Relaxed structures from a DFT study of Cl on O's site in amorphous In-Ga-Zn oxide (In:Ga:Zn = 1:3:2)

They can include metastable forms and reference structures, such as a clean host or a free molecule. Learned potentials proposed many of the starting structures, and made any amorphous part.

A periodic cell (Ga36In12O96Zn24), relaxed in r2SCAN:
168
Lattice="12.808 0 0 0 12.808 0 0 0 12.808" pbc="T T T"
Zn 3.146 10.615 0.009
Zn 8.344 7.724 0.146
Ga 1.769 7.815 0.25
Ga 4.768 4.694 0.302
O 1.539 9.645 0.258
O 10.548 1.655 0.391
O 0.578 2.96 0.417
O 7.935 12.716 0.429
O 10.314 7.739 0.822
O 4.744 9.56 0.779
Ga 8.174 10.966 0.842
In 1.551 1.004 0.886
O 9.88 4.336 0.95
O 5.039 6.404 1.113
O 5.192 0.292 1.201
O 7.779 2.473 1.211
In 10.992 12.464 1.346
O 12.096 10.614 1.396
O 2.65 12.013 1.464
Ga 6.92 0.851 1.621
O 5.305 3.527 1.589
Zn 9.901 6.024 1.76
Ga 9.806 2.634 1.879
O 2.31 7.566 2.014
O 8.011 6.957 2.124
O 9.544 10.928 2.094
Ga 0.472 3.525 2.201
Zn 0.974 11.181 2.174
O 0.076 0.242 2.264
In 10.88 9.216 2.317
O 7.09 10.446 2.257
O 2.055 2.519 2.413
Ga 6.159 6.661 2.517
Ga 4.078 12.459 2.544
Ga 5.417 9.704 2.555
O 10.014 0.855 2.839
O 11.62 2.997 2.904
Zn 6.974 3.465 2.925
O 0.7 5.113 3.041
O 12.299 7.866 2.982
In 3.902 3.083 3.064
Zn 2.456 5.97 3.199
Ga 1.239 8.37 3.29
O 7.048 0.726 3.422
O 5.753 8.153 3.447
O 4.471 10.953 3.492
O 8.803 3.07 3.572
O 10.084 5.801 3.722
O 3.838 0.986 3.82
O 3.969 5.055 3.797
O 6.763 5.453 3.817
O 1.299 10.118 3.753
Ga 8.319 10.571 3.751
O 9.553 9.138 3.945
In 11.994 1.076 3.979
Ga 8.377 6.457 4.02
Ga 8.745 1.114 4.299
In 12.236 6.199 4.348
O 5.593 3.05 4.397
Zn 10.433 3.781 4.41
O 1.611 7.162 4.676
Zn 5.726 1.173 4.933
O 8.867 12.018 4.905
O 12.058 11.959 4.94
O 0.898 1.833 5.006
Ga 5.395 4.815 5.141
Ga 2.495 0.99 5.174
O 7.037 10.277 5.154
O 10.411 1.808 5.291
Ga 0.767 11.013 5.3
O 2.326 11.992 5.483
O 8.236 7.407 5.595
Ga 9.798 8.447 5.635
Zn 6.276 8.516 5.598
O 4.311 8.798 5.645
O 11.696 4.559 5.728
O 11.459 7.655 5.705
In 4.093 10.791 5.669
O 7.624 1.183 5.965
Zn 10.504 11.624 5.982
O 5.402 12.4 6.129
Ga 7.271 11.913 6.158
Zn 0.285 3.189 6.252
In 3.041 7.252 6.278
O 6.768 4.553 6.452
O 4.43 5.683 6.504
O 3.606 1.592 6.554
Zn 7.506 2.869 6.812
O 0.587 9.931 6.75
O 9.935 9.899 6.751
Ga 12.648 8.257 6.94
Ga 10.526 1.713 7.105
O 1.803 3.843 7.248
O 1.118 7.015 7.346
Zn 10.703 4.894 7.452
O 6.452 7.886 7.57
O 10.362 12.771 7.591
O 12.191 2.18 7.695
Ga 4.092 0.137 7.774
O 9.45 3.088 7.839
O 9.842 6.583 7.823
O 3.696 11.162 7.903
O 7.576 11.327 7.91
Ga 2.88 2.628 7.998
Ga 8.06 7.128 8.068
In 5.658 5.006 8.194
Zn 1.051 5.275 8.21
O 3.413 7.972 8.197
Ga 9.016 10.277 8.296
O 11.98 8.652 8.623
Zn 0.328 10.358 8.746
O 6.894 3.105 8.79
O 12.078 4.693 8.813
Ga 5.083 7.961 8.831
O 5.416 0.613 8.938
O 2.681 0.993 8.858
O 4.241 3.491 8.94
O 8.861 8.599 9.126
O 7.467 5.82 9.214
Ga 10.552 7.677 9.188
Zn 1.781 7.816 9.251
Ga 11.059 12.661 9.313
Ga 8.561 2.619 9.444
Ga 12.118 2.917 9.417
O 12.789 12.09 9.42
Zn 6.953 12.34 9.485
Ga 3.471 10.385 9.583
Ga 5.475 2.295 9.654
O 9.962 11.11 9.661
O 5.035 6.337 9.834
O 1.792 9.642 9.78
O 8.35 0.84 9.895
O 1.549 6.007 9.972
O 5.015 9.399 9.963
O 10.941 1.539 10.149
In 1.53 0.386 10.501
O 0.761 2.49 10.495
O 10.981 6.837 10.731
Zn 12.605 5.609 10.792
Zn 3.327 5.93 10.758
Ga 6.868 6.136 10.949
O 3.32 11.587 11.079
O 8.71 3.185 11.216
O 6.323 11.671 11.202
O 11.373 4.162 11.288
Zn 6.42 9.798 11.268
O 5.777 1.947 11.411
Ga 9.986 10.424 11.368
O 11.547 9.506 11.56
In 9.181 0.924 11.778
Zn 2.079 3.196 11.803
O 6.099 4.724 11.844
In 4.765 0.194 11.865
Ga 9.706 4.643 11.911
O 8.547 6.091 11.872
O 3.25 7.561 11.95
O 6.477 7.845 11.9
O 2.883 1.368 12.036
Zn 11.923 2.463 12.084
O 3.193 4.646 12.221
Ga 11.534 7.794 12.207
O 10.304 11.996 12.198
O 0.487 12.615 12.241
O 8.452 9.732 12.256
Zn 0.1 10.727 12.293
Zn 7.018 3.118 12.357
O 0.287 6.914 12.478
Ga 4.815 7.884 12.794
